Relaxed structures from a DFT study of Mn on Ga's site at the intrinsic stacking fault on (111) in GaSb (F-43m)

They can include metastable forms and reference structures, such as a clean host or a free molecule. Learned potentials proposed many of the starting structures, and made any amorphous part.

A guest at one site (Ga95MnSb96, charge -1, net moment 5 μB), relaxed in r2SCAN:
192
Lattice="13.009 -7.5107 0 0 15.0215 0 0 0 28.3559" pbc="T T T"
Ga 0.02 0.011 0.001
Ga 4.318 0.011 0.001
Ga 2.169 3.734 0.001
Sb 6.506 -3.754 2.632
Sb 10.843 -3.756 2.629
Sb 8.673 -0.001 2.632
Sb 6.503 3.755 2.629
Sb 10.84 3.756 2.632
Sb 0.001 7.512 2.632
Sb 4.335 7.512 2.632
Sb 8.673 7.509 2.632
Sb 2.168 11.268 2.629
Sb 4.348 -0.007 2.653
Sb 2.168 3.769 2.653
Sb 12.997 7.504 2.653
Ga 8.675 -5.007 3.514
Ga 2.169 -1.25 3.521
Ga 6.512 -1.256 3.531
Ga 10.843 -1.252 3.514
Ga 0.002 2.503 3.52
Ga 4.336 2.503 3.521
Ga 8.671 2.503 3.514
Ga 2.169 6.268 3.531
Ga 6.504 6.258 3.514
Ga 10.834 6.255 3.531
Ga 0.001 10.016 3.514
Ga 4.337 10.016 3.514
Sb 8.674 -5.008 6.173
Sb 2.168 -1.253 6.178
Sb 6.51 -1.255 6.186
Sb 10.842 -1.252 6.173
Sb -0.001 2.504 6.178
Sb 4.337 2.504 6.178
Sb 8.672 2.503 6.173
Sb 2.168 6.265 6.186
Sb 6.504 6.258 6.173
Sb 10.835 6.256 6.186
Sb 0 10.015 6.173
Sb 4.336 10.015 6.174
Ga 10.841 -6.259 7.062
Ga 4.337 -2.504 7.063
Ga 8.678 -2.506 7.066
Ga 2.169 1.252 7.061
Ga 6.506 1.252 7.063
Ga 10.841 1.252 7.058
Ga 0 5.008 7.062
Ga 4.337 5.008 7.063
Ga 8.668 5.005 7.066
Ga 2.169 8.768 7.066
Ga 6.505 8.763 7.058
Ga 0 12.518 7.063
Sb 10.841 -6.259 9.717
Sb 4.336 -2.504 9.717
Sb 8.675 -2.505 9.719
Sb 2.168 1.251 9.716
Sb 6.505 1.252 9.717
Sb 10.841 1.251 9.712
Sb -0.001 5.007 9.717
Sb 4.337 5.007 9.717
Sb 8.67 5.005 9.719
Sb 2.168 8.765 9.719
Sb 6.504 8.762 9.712
Sb 0 12.517 9.717
Ga 6.505 -3.756 10.605
Ga 10.843 -3.756 10.611
Ga 0.001 0 10.607
Ga 4.337 0 10.607
Ga 8.674 0 10.605
Ga 2.169 3.755 10.607
Ga 6.504 3.755 10.611
Ga 10.841 3.754 10.605
Ga 0 7.511 10.605
Ga 4.338 7.511 10.605
Ga 8.673 7.511 10.605
Ga 2.169 11.268 10.611
Sb 10.84 -3.756 13.279
Sb 0.001 0 13.276
Sb 4.335 0 13.276
Sb 8.672 0.001 13.273
Sb 13.007 -0.002 13.273
Sb 2.168 3.754 13.276
Sb 6.505 3.755 13.279
Sb 10.842 3.754 13.273
Sb 4.338 7.509 13.273
Sb 8.672 7.512 13.273
Sb 2.168 11.265 13.279
Sb 6.502 11.264 13.273
Ga 4.336 -2.504 14.173
Ga 8.668 -2.503 14.166
Ga 6.503 1.25 14.172
Ga 2.167 1.251 14.176
Ga 10.84 1.251 14.172
Ga 0 5.006 14.172
Ga 4.334 5.006 14.172
Ga 8.675 5.008 14.166
Ga 13.008 5.007 14.172
Ga 2.167 8.757 14.166
Ga 6.504 8.761 14.172
Ga 10.84 8.761 14.172
Sb 10.845 -6.258 16.838
Sb 4.335 -2.502 16.838
Sb 8.666 -2.499 16.83
Sb 2.169 1.252 16.842
Sb 6.503 1.253 16.838
Sb 10.842 1.252 16.839
Sb 0.002 5.004 16.838
Sb 4.337 5.004 16.838
Sb 8.682 5.012 16.83
Sb 2.169 8.753 16.83
Sb 6.506 8.763 16.839
Sb 0.004 12.52 16.838
Ga 6.503 -3.754 17.729
Ga 10.833 -3.749 17.717
Ga 0.003 0.001 17.741
Ga 4.337 0.001 17.741
Ga 8.671 0.003 17.729
Ga 2.17 3.755 17.741
Ga 6.516 3.762 17.717
Ga 10.846 3.757 17.729
Ga 0.001 7.507 17.729
Ga 4.339 7.507 17.729
Ga 8.677 7.514 17.729
Ga 2.17 11.255 17.717
Sb 6.5 -3.752 20.38
Sb 10.83 -3.749 20.36
Sb 0.01 0.005 20.389
Sb 4.327 0.005 20.39
Sb 8.668 0.003 20.379
Sb 2.169 3.744 20.389
Sb 6.516 3.762 20.36
Sb 10.847 3.758 20.379
Sb 0 7.504 20.379
Sb 4.337 7.504 20.379
Sb 8.679 7.513 20.379
Sb 2.168 11.253 20.361
Ga 8.67 -5.002 21.261
Ga 12.984 -4.992 21.275
Ga 10.835 -1.251 21.261
Ga 6.496 -1.247 21.268
Ga 4.362 2.518 21.276
Ga 8.677 2.509 21.261
Ga 2.169 6.249 21.268
Ga 6.512 6.259 21.261
Ga 10.851 6.264 21.268
Ga 0.004 10.008 21.261
Ga 4.334 10.008 21.261
Ga 2.169 13.74 21.276
Sb 12.993 -4.998 23.907
Sb 6.489 -1.243 23.922
Sb 10.827 -1.241 23.916
Sb 4.354 2.514 23.907
Sb 8.69 2.51 23.916
Sb 13.007 2.485 23.916
Sb 2.169 6.241 23.922
Sb 6.52 6.27 23.916
Sb 10.857 6.268 23.922
Sb 4.339 9.996 23.916
Sb 8.656 10.021 23.916
Sb 2.169 13.75 23.908
Ga 10.838 -6.231 24.777
Ga 8.659 -2.495 24.79
Ga 12.984 -2.515 24.777
Mn 2.169 1.252 24.801
Ga 6.508 1.28 24.777
Ga 10.841 1.252 24.794
Ga 4.363 4.997 24.777
Ga 8.687 5.015 24.79
Ga 2.169 8.747 24.79
Ga 6.505 8.763 24.794
Ga 0.023 12.501 24.777
Ga 4.314 12.501 24.778
Sb 10.853 -6.262 27.443
Sb 4.334 -2.492 27.444
Sb 8.672 -2.503 27.449
Sb 6.493 1.249 27.443
Sb 0.009 4.999 27.443
Sb 4.328 4.999 27.443
Sb 8.674 5.008 27.45
Sb 2.168 8.762 27.45
Sb 0.003 12.529 27.443
Sb 2.168 1.252 27.48
Sb 10.841 1.252 27.452
Sb 6.505 8.763 27.452
Ga 10.846 -3.758 28.324
Ga 6.497 -3.749 28.327
Ga 8.664 0.005 28.326
Ga 6.501 3.753 28.324
Ga 10.85 3.761 28.326
Ga 0.001 7.501 28.326
Ga 4.337 7.501 28.327
Ga 8.683 7.516 28.326
Ga 2.169 11.272 28.324

A guest at one site (Ga95MnSb96, charge -1, net moment 5 μB), relaxed in r2SCAN:
192
Lattice="13.009 -7.5107 0 0 15.0215 0 0 0 28.3559" pbc="T T T"
Sb 6.503 -3.755 2.637
Sb 10.843 -3.757 2.643
Sb 0 0 2.641
Sb 4.336 0 2.641
Sb 8.672 0 2.637
Sb 2.168 3.755 2.641
Sb 6.502 3.754 2.643
Sb 10.841 3.756 2.637
Sb 0 7.51 2.637
Sb 4.336 7.51 2.637
Sb 8.673 7.511 2.637
Sb 2.168 11.269 2.643
Ga 8.671 -5.006 3.524
Ga 6.505 -1.252 3.527
Ga 10.839 -1.251 3.524
Ga 2.168 -1.249 3.533
Ga 0.002 2.503 3.533
Ga 4.335 2.503 3.533
Ga 8.674 2.505 3.524
Ga 2.168 6.259 3.527
Ga 6.506 6.26 3.524
Ga 10.841 6.259 3.528
Ga 0 10.013 3.524
Ga 4.336 10.013 3.524
Sb 8.671 -5.005 6.175
Sb 6.503 -1.251 6.181
Sb 10.838 -1.251 6.176
Sb 2.168 -1.246 6.186
Sb 0.005 2.501 6.186
Sb 4.331 2.501 6.186
Sb 8.675 2.506 6.176
Sb 2.168 6.258 6.181
Sb 6.507 6.26 6.175
Sb 10.842 6.26 6.181
Sb 0.001 10.012 6.176
Sb 4.335 10.012 6.176
Ga 10.838 -6.255 7.064
Ga 8.672 -2.503 7.068
Ga 13.005 -2.503 7.064
Ga 2.168 1.252 7.103
Ga 6.508 1.256 7.064
Ga 10.841 1.252 7.063
Ga 4.341 5.008 7.064
Ga 8.674 5.008 7.068
Ga 2.168 8.762 7.068
Ga 6.505 8.763 7.063
Ga 0.002 12.514 7.064
Ga 4.335 12.514 7.064
Sb 10.837 -6.258 9.711
Sb 8.674 -2.505 9.719
Sb 13.006 -2.502 9.711
Sb 6.507 1.253 9.711
Sb 10.84 1.252 9.713
Sb 4.339 5.009 9.711
Sb 8.671 5.006 9.719
Sb 2.168 8.765 9.719
Sb 6.504 8.762 9.713
Sb -0.001 12.514 9.711
Sb 4.337 12.514 9.711
Sb 2.168 1.252 9.75
Ga 10.843 -3.757 10.614
Ga 4.358 -0.012 10.62
Ga 8.674 0.001 10.605
Ga 13.007 0.001 10.605
Ga 2.168 3.78 10.62
Ga 6.503 3.754 10.614
Ga 10.842 3.754 10.605
Ga 4.338 7.511 10.605
Ga 8.672 7.512 10.605
Ga 12.988 7.499 10.62
Ga 2.168 11.269 10.614
Ga 6.505 11.264 10.605
Sb 10.858 -3.766 13.283
Sb 4.357 -0.013 13.264
Sb 8.692 -0.007 13.274
Sb 13.003 0.02 13.274
Sb 6.486 3.745 13.283
Sb 10.824 3.741 13.274
Sb 2.168 3.779 13.264
Sb 4.34 7.531 13.274
Sb 8.652 7.504 13.274
Sb 12.988 7.498 13.264
Sb 2.167 11.286 13.283
Sb 6.519 11.251 13.274
Ga 4.365 -2.493 14.145
Ga 6.508 1.22 14.144
Ga 0.023 5.026 14.144
Ga 4.311 5.026 14.144
Ga 12.978 5.018 14.144
Ga 10.835 8.73 14.144
Ga 8.685 -2.513 14.154
Mn 2.167 1.251 14.171
Ga 10.839 1.251 14.164
Ga 8.657 4.998 14.154
Ga 2.167 8.778 14.154
Ga 6.503 8.761 14.164
Sb 10.853 -6.267 16.824
Sb 4.339 -2.49 16.824
Sb 8.675 -2.504 16.828
Sb 6.494 1.244 16.824
Sb 10.841 1.252 16.835
Sb 0.013 5.002 16.824
Sb 4.324 5.002 16.824
Sb 8.672 5.007 16.828
Sb 2.169 8.765 16.828
Sb 6.505 8.763 16.835
Sb -0.001 12.533 16.824
Sb 2.169 1.252 16.861
Ga 10.849 -3.759 17.702
Ga 6.499 -3.749 17.712
Ga 0.021 0.012 17.744
Ga 4.319 0.011 17.744
Ga 8.666 0.003 17.712
Ga 2.169 3.734 17.744
Ga 6.499 3.752 17.702
Ga 10.849 3.762 17.712
Ga 0.003 7.503 17.712
Ga 4.336 7.503 17.712
Ga 8.683 7.514 17.712
Ga 2.169 11.274 17.703
Sb 6.507 -3.755 20.37
Sb 10.844 -3.758 20.363
Sb 4.348 -0.007 20.394
Sb 8.673 -0.003 20.37
Sb 2.168 3.769 20.394
Sb 6.501 3.753 20.363
Sb 10.838 3.756 20.37
Sb 0.002 7.512 20.371
Sb 4.334 7.512 20.37
Sb 8.672 7.508 20.37
Sb 12.998 7.504 20.394
Sb 2.168 11.27 20.363
Ga 6.503 6.257 21.25
Ga 8.676 -5.008 21.25
Ga 2.169 -1.25 21.259
Ga 6.512 -1.256 21.27
Ga 10.843 -1.254 21.25
Ga 0.002 2.503 21.259
Ga 4.336 2.503 21.259
Ga 8.67 2.503 21.25
Ga 2.168 6.267 21.27
Ga 10.834 6.255 21.27
Ga 0.001 10.018 21.25
Ga 4.336 10.017 21.25
Sb 8.674 -5.008 23.91
Sb 13.007 -5.006 23.916
Sb 6.51 -1.255 23.924
Sb 10.842 -1.253 23.91
Sb 4.338 2.504 23.916
Sb 8.671 2.503 23.91
Sb 2.168 6.266 23.924
Sb 6.503 6.258 23.91
Sb 10.835 6.255 23.924
Sb 0 10.016 23.91
Sb 4.336 10.016 23.91
Sb 2.168 13.768 23.916
Ga 10.84 -6.259 24.801
Ga 4.337 -2.504 24.801
Ga 8.678 -2.507 24.803
Ga 2.168 1.252 24.799
Ga 6.506 1.252 24.801
Ga 10.841 1.252 24.794
Ga 0 5.008 24.801
Ga 4.337 5.008 24.801
Ga 8.668 5.004 24.803
Ga 2.168 8.769 24.803
Ga 6.505 8.763 24.794
Ga 0 12.518 24.801
Sb 10.841 -6.259 27.456
Sb 4.336 -2.504 27.456
Sb 8.676 -2.506 27.458
Sb 2.168 1.252 27.455
Sb 6.504 1.252 27.456
Sb 10.841 1.252 27.451
Sb 0 5.007 27.456
Sb 4.336 5.007 27.456
Sb 8.669 5.005 27.458
Sb 2.168 8.766 27.458
Sb 6.504 8.762 27.451
Sb 0 12.518 27.456
Ga 6.505 -3.756 28.339
Ga 10.843 -3.757 28.345
Ga 0 0 28.342
Ga 4.336 0 28.342
Ga 8.673 0 28.34
Ga 2.168 3.756 28.342
Ga 6.502 3.754 28.346
Ga 10.841 3.755 28.34
Ga 0 7.511 28.34
Ga 4.337 7.511 28.34
Ga 8.672 7.511 28.34
Ga 2.168 11.269 28.346

A guest at one site (Ga95MnSb96, charge -1, net moment 5 μB), relaxed in r2SCAN:
192
Lattice="13.009 -7.5107 0 0 15.0215 0 0 0 28.3559" pbc="T T T"
Sb 6.497 -3.751 2.633
Sb 10.842 -3.759 2.641
Sb 0 0 2.645
Sb 4.333 0.001 2.641
Sb 8.673 0 2.643
Sb 2.168 3.752 2.641
Sb 6.513 3.76 2.633
Sb 10.843 3.757 2.641
Sb 0 7.501 2.633
Sb 4.336 7.511 2.643
Sb 8.676 7.511 2.641
Sb 2.166 11.268 2.64
Ga 8.664 -5.002 3.515
Ga 2.168 -1.251 3.541
Ga 10.841 -1.256 3.529
Ga 6.502 -1.249 3.529
Ga 0.001 2.502 3.541
Ga 4.347 2.509 3.515
Ga 8.677 2.505 3.529
Ga 2.169 6.255 3.529
Ga 6.508 6.262 3.529
Ga 10.842 6.26 3.541
Ga 0.001 10.003 3.515
Ga 4.333 10.016 3.529
Sb 8.661 -5.001 6.161
Sb 10.842 -1.259 6.182
Sb 2.159 -1.247 6.191
Sb 6.498 -1.249 6.181
Sb 0 2.492 6.191
Sb 4.348 2.51 6.161
Sb 8.678 2.507 6.181
Sb 2.168 6.252 6.181
Sb 6.511 6.262 6.181
Sb 10.851 6.264 6.191
Sb 0 10.001 6.161
Sb 4.331 10.018 6.181
Ga 10.816 -6.244 7.077
Ga 4.328 -2.498 7.073
Ga 8.666 -2.503 7.062
Ga 10.844 1.245 7.062
Ga 2.194 1.266 7.077
Ga 6.509 1.258 7.062
Ga 0.001 4.996 7.073
Ga 4.344 5.008 7.062
Ga 8.683 5.013 7.072
Ga 2.165 8.756 7.062
Ga 6.501 8.768 7.062
Ga 0.001 12.488 7.077
Sb 10.826 -6.251 9.707
Sb 4.32 -2.495 9.726
Sb 8.657 -2.493 9.715
Sb 10.839 1.232 9.715
Sb 2.183 1.26 9.707
Sb 6.522 1.259 9.715
Sb 0 4.988 9.726
Sb 4.351 5.018 9.715
Sb 8.689 5.016 9.726
Sb 2.17 8.744 9.715
Sb 6.487 8.77 9.715
Sb -0.001 12.5 9.707
Ga 10.813 -3.769 10.581
Ga 6.491 -3.748 10.595
Mn 0 0 10.617
Ga 4.339 0.03 10.581
Ga 8.673 0 10.597
Ga 2.196 3.742 10.581
Ga 10.866 3.737 10.582
Ga 6.519 3.763 10.595
Ga 0 7.495 10.595
Ga 4.336 7.51 10.597
Ga 8.67 7.541 10.581
Ga 2.143 11.249 10.581
Sb 6.503 -3.755 13.27
Sb 10.84 -3.771 13.263
Sb 0 -0.001 13.301
Sb 4.324 0.008 13.263
Sb 8.672 -0.001 13.269
Sb 2.169 3.74 13.263
Sb 6.505 3.755 13.27
Sb 10.853 3.761 13.263
Sb 0 7.509 13.27
Sb 4.336 7.51 13.269
Sb 8.684 7.518 13.263
Sb 2.155 11.272 13.263
Ga 4.328 -2.5 14.147
Ga -0.001 4.998 14.147
Ga 8.678 5.01 14.147
Ga 8.679 -2.509 14.154
Ga 2.148 1.24 14.189
Ga 6.496 1.246 14.154
Ga 10.84 1.26 14.154
Ga 4.328 5.002 14.154
Ga 2.167 8.771 14.154
Ga 6.511 8.757 14.154
Ga 10.859 8.75 14.189
Ga -0.001 12.539 14.189
Sb 4.334 -2.502 16.825
Sb 8.673 -2.503 16.829
Sb 6.506 1.252 16.829
Sb 10.842 1.252 16.829
Sb 0.001 5.004 16.825
Sb 4.338 5.007 16.829
Sb 8.677 5.009 16.825
Sb 2.169 8.762 16.829
Sb 6.505 8.763 16.829
Sb 10.832 -6.253 16.855
Sb 2.179 1.258 16.855
Sb 0.001 12.507 16.855
Ga 6.503 -3.753 17.715
Ga 10.841 -3.75 17.728
Ga 0.001 0.001 17.718
Ga 4.343 -0.001 17.728
Ga 8.674 0.001 17.716
Ga 2.17 3.761 17.728
Ga 6.509 3.758 17.715
Ga 10.838 3.752 17.728
Ga 0.001 7.508 17.715
Ga 4.338 7.511 17.716
Ga 8.669 7.509 17.728
Ga 2.174 11.263 17.728
Sb 6.505 -3.755 20.372
Sb 10.842 -3.751 20.381
Sb 0 0 20.374
Sb 4.34 -0.003 20.381
Sb 8.673 0 20.372
Sb 2.168 3.76 20.381
Sb 6.505 3.755 20.372
Sb 10.837 3.754 20.381
Sb 0 7.511 20.372
Sb 4.337 7.511 20.372
Sb 8.669 7.508 20.381
Sb 2.173 11.264 20.381
Ga 8.673 -5.007 21.259
Ga 2.168 -1.251 21.26
Ga 6.508 -1.254 21.262
Ga 10.842 -1.248 21.262
Ga 0.001 2.503 21.26
Ga 4.337 2.504 21.259
Ga 8.67 2.502 21.262
Ga 2.169 6.263 21.262
Ga 6.502 6.257 21.262
Ga 10.843 6.26 21.26
Ga 0.001 10.014 21.258
Ga 4.34 10.013 21.262
Sb 8.673 -5.007 23.916
Sb 2.168 -1.251 23.915
Sb 6.507 -1.253 23.917
Sb 10.841 -1.25 23.917
Sb 0 2.503 23.915
Sb 4.337 2.504 23.916
Sb 8.671 2.502 23.917
Sb 2.169 6.261 23.917
Sb 6.503 6.258 23.917
Sb 10.842 6.259 23.915
Sb 0 10.014 23.916
Sb 4.339 10.013 23.917
Ga 10.842 -6.259 24.803
Ga 4.337 -2.503 24.799
Ga 8.675 -2.504 24.804
Ga 2.169 1.252 24.803
Ga 6.504 1.251 24.804
Ga 10.841 1.253 24.804
Ga 0.001 5.007 24.799
Ga 4.336 5.007 24.804
Ga 8.674 5.008 24.799
Ga 2.169 8.764 24.804
Ga 6.506 8.762 24.804
Ga 0.001 12.518 24.803
Sb 10.842 -6.259 27.457
Sb 4.334 -2.502 27.452
Sb 8.673 -2.504 27.458
Sb 2.168 1.251 27.457
Sb 6.504 1.251 27.458
Sb 10.841 1.252 27.458
Sb 0 5.004 27.452
Sb 4.336 5.007 27.458
Sb 8.675 5.009 27.452
Sb 2.169 8.763 27.458
Sb 6.505 8.762 27.458
Sb 0 12.518 27.457
Ga 6.501 -3.753 28.339
Ga 10.842 -3.756 28.345
Ga 0.001 0 28.348
Ga 4.336 0 28.345
Ga 8.673 0 28.346
Ga 2.168 3.755 28.344
Ga 6.509 3.758 28.338
Ga 10.842 3.757 28.345
Ga 0.001 7.506 28.339
Ga 4.337 7.511 28.346
Ga 8.674 7.51 28.345
Ga 2.169 11.267 28.344

A guest at one site (Ga95MnSb96, charge -1, net moment 5 μB), relaxed in r2SCAN:
192
Lattice="13.009 -7.5107 0 0 15.0215 0 0 0 28.3559" pbc="T T T"
Sb 6.508 -3.757 2.642
Sb 10.841 -3.756 2.64
Sb 0 0 2.638
Sb 4.336 0 2.64
Sb 8.673 0 2.635
Sb 2.168 3.755 2.64
Sb 6.502 3.753 2.642
Sb 10.841 3.755 2.64
Sb 0 7.514 2.642
Sb 4.337 7.511 2.635
Sb 8.673 7.511 2.64
Sb 2.168 11.266 2.64
Ga 8.675 -5.008 3.529
Ga 2.168 -1.251 3.526
Ga 6.506 -1.252 3.523
Ga 10.841 -1.251 3.523
Ga 0.001 2.503 3.526
Ga 4.335 2.502 3.53
Ga 8.673 2.503 3.523
Ga 2.169 6.26 3.523
Ga 6.504 6.259 3.523
Ga 10.842 6.259 3.526
Ga 0.001 10.017 3.529
Ga 4.337 10.014 3.523
Sb 8.675 -5.009 6.183
Sb 2.167 -1.251 6.181
Sb 6.505 -1.251 6.177
Sb 10.84 -1.252 6.177
Sb 0 2.502 6.181
Sb 4.334 2.502 6.183
Sb 8.673 2.503 6.177
Sb 2.169 6.258 6.177
Sb 6.504 6.259 6.177
Sb 10.842 6.259 6.181
Sb 0 10.017 6.183
Sb 4.336 10.013 6.177
Ga 10.843 -6.26 7.075
Ga 4.337 -2.504 7.063
Ga 8.672 -2.503 7.065
Ga 2.167 1.251 7.075
Ga 6.506 1.253 7.065
Ga 10.842 1.251 7.065
Ga 0 5.007 7.063
Ga 4.338 5.007 7.065
Ga 8.673 5.007 7.063
Ga 2.168 8.761 7.065
Ga 6.504 8.763 7.065
Ga 0 12.52 7.075
Sb 10.845 -6.262 9.726
Sb 4.337 -2.505 9.713
Sb 8.671 -2.504 9.715
Sb 2.164 1.249 9.726
Sb 10.841 1.25 9.715
Sb 6.505 1.253 9.715
Sb 0 5.007 9.713
Sb 4.338 5.007 9.715
Sb 8.672 5.006 9.713
Sb 2.167 8.76 9.715
Sb 6.503 8.763 9.715
Sb 0 12.522 9.726
Ga 6.504 -3.755 10.61
Ga 10.84 -3.753 10.606
Ga 0 0 10.644
Ga 4.34 -0.001 10.606
Ga 8.673 0 10.607
Ga 2.169 3.758 10.606
Ga 6.506 3.756 10.61
Ga 10.839 3.753 10.606
Ga 0 7.509 10.61
Ga 4.337 7.511 10.607
Ga 8.67 7.51 10.606
Ga 2.17 11.264 10.606
Sb 6.503 -3.756 13.277
Sb 10.84 -3.752 13.269
Sb -0.001 -0.001 13.308
Sb 4.339 -0.003 13.269
Sb 8.672 -0.001 13.273
Sb 2.168 3.759 13.269
Sb 6.505 3.755 13.277
Sb 10.837 3.752 13.269
Sb -0.001 7.509 13.278
Sb 4.336 7.51 13.273
Sb 8.668 7.508 13.269
Sb 2.171 11.263 13.269
Ga 8.672 -2.503 14.169
Ga 6.504 1.249 14.169
Ga 2.188 1.263 14.182
Ga 10.837 1.251 14.169
Ga -0.001 5.005 14.174
Ga 4.334 5.008 14.169
Ga 8.673 5.007 14.174
Ga 13.008 4.981 14.182
Ga 2.168 8.761 14.169
Ga 6.502 8.76 14.169
Ga 10.819 8.774 14.182
Ga 4.334 12.518 14.174
Sb 10.819 -6.245 16.826
Sb 4.321 -2.494 16.841
Sb 8.659 -2.49 16.836
Sb 10.838 1.232 16.836
Sb 2.193 1.266 16.826
Sb 6.525 1.258 16.836
Sb 0.001 4.988 16.841
Sb 4.353 5.021 16.836
Sb 8.69 5.017 16.841
Sb 2.173 8.743 16.836
Sb 6.486 8.769 16.836
Sb 0.001 12.491 16.826
Ga 10.815 -3.765 17.702
Ga 6.491 -3.747 17.712
Mn 0.002 0 17.71
Ga 4.343 0.029 17.702
Ga 8.674 0 17.721
Ga 2.198 3.746 17.702
Ga 10.864 3.736 17.702
Ga 6.52 3.764 17.712
Ga 0.001 7.495 17.712
Ga 4.338 7.511 17.721
Ga 8.669 7.54 17.702
Ga 2.147 11.247 17.702
Sb 6.504 -3.755 20.37
Sb 10.85 -3.764 20.365
Sb 0 0 20.393
Sb 4.326 -0.004 20.365
Sb 8.673 0 20.376
Sb 2.16 3.747 20.366
Sb 6.506 3.756 20.37
Sb 10.844 3.767 20.366
Sb 0.001 7.509 20.37
Sb 4.337 7.511 20.376
Sb 8.685 7.507 20.365
Sb 2.166 11.277 20.365
Ga 8.678 -5.01 21.244
Ga 10.843 -1.262 21.248
Ga 6.496 -1.248 21.249
Ga 4.333 2.501 21.245
Ga 8.682 2.51 21.248
Ga 2.168 6.249 21.249
Ga 6.515 6.263 21.248
Ga 0.001 10.019 21.244
Ga 4.329 10.02 21.248
Ga 2.149 -1.239 21.275
Ga 0.001 2.48 21.276
Ga 10.863 6.271 21.276
Sb 8.675 -5.008 23.906
Sb 2.18 -1.258 23.929
Sb 6.505 -1.254 23.91
Sb 10.843 -1.251 23.91
Sb 0.001 2.516 23.929
Sb 4.335 2.503 23.906
Sb 8.672 2.505 23.91
Sb 2.167 6.26 23.91
Sb 6.505 6.257 23.91
Sb 10.83 6.252 23.929
Sb 0.001 10.016 23.906
Sb 4.338 10.015 23.91
Ga 10.843 -6.259 24.797
Ga 4.344 -2.507 24.808
Ga 8.675 -2.505 24.792
Ga 2.168 1.251 24.797
Ga 6.504 1.251 24.792
Ga 10.842 1.254 24.792
Ga 0.001 5.015 24.809
Ga 4.336 5.006 24.792
Ga 8.667 5.004 24.809
Ga 2.169 8.764 24.792
Ga 6.507 8.762 24.792
Ga 0.001 12.519 24.797
Sb 10.84 -6.258 27.455
Sb 4.342 -2.507 27.463
Sb 8.674 -2.504 27.451
Sb 2.17 1.252 27.455
Sb 6.504 1.251 27.451
Sb 10.841 1.253 27.451
Sb 0.001 5.013 27.463
Sb 4.336 5.006 27.451
Sb 8.668 5.004 27.463
Sb 2.169 8.763 27.451
Sb 6.506 8.762 27.45
Sb 0 12.516 27.455
Ga 6.51 -3.758 28.343
Ga 10.842 -3.755 28.34
Ga 0.001 0 28.337
Ga 4.338 0 28.34
Ga 8.674 0 28.335
Ga 2.169 3.756 28.34
Ga 6.501 3.753 28.343
Ga 10.841 3.755 28.34
Ga 0.001 7.516 28.343
Ga 4.337 7.511 28.335
Ga 8.673 7.511 28.34
Ga 2.169 11.266 28.34
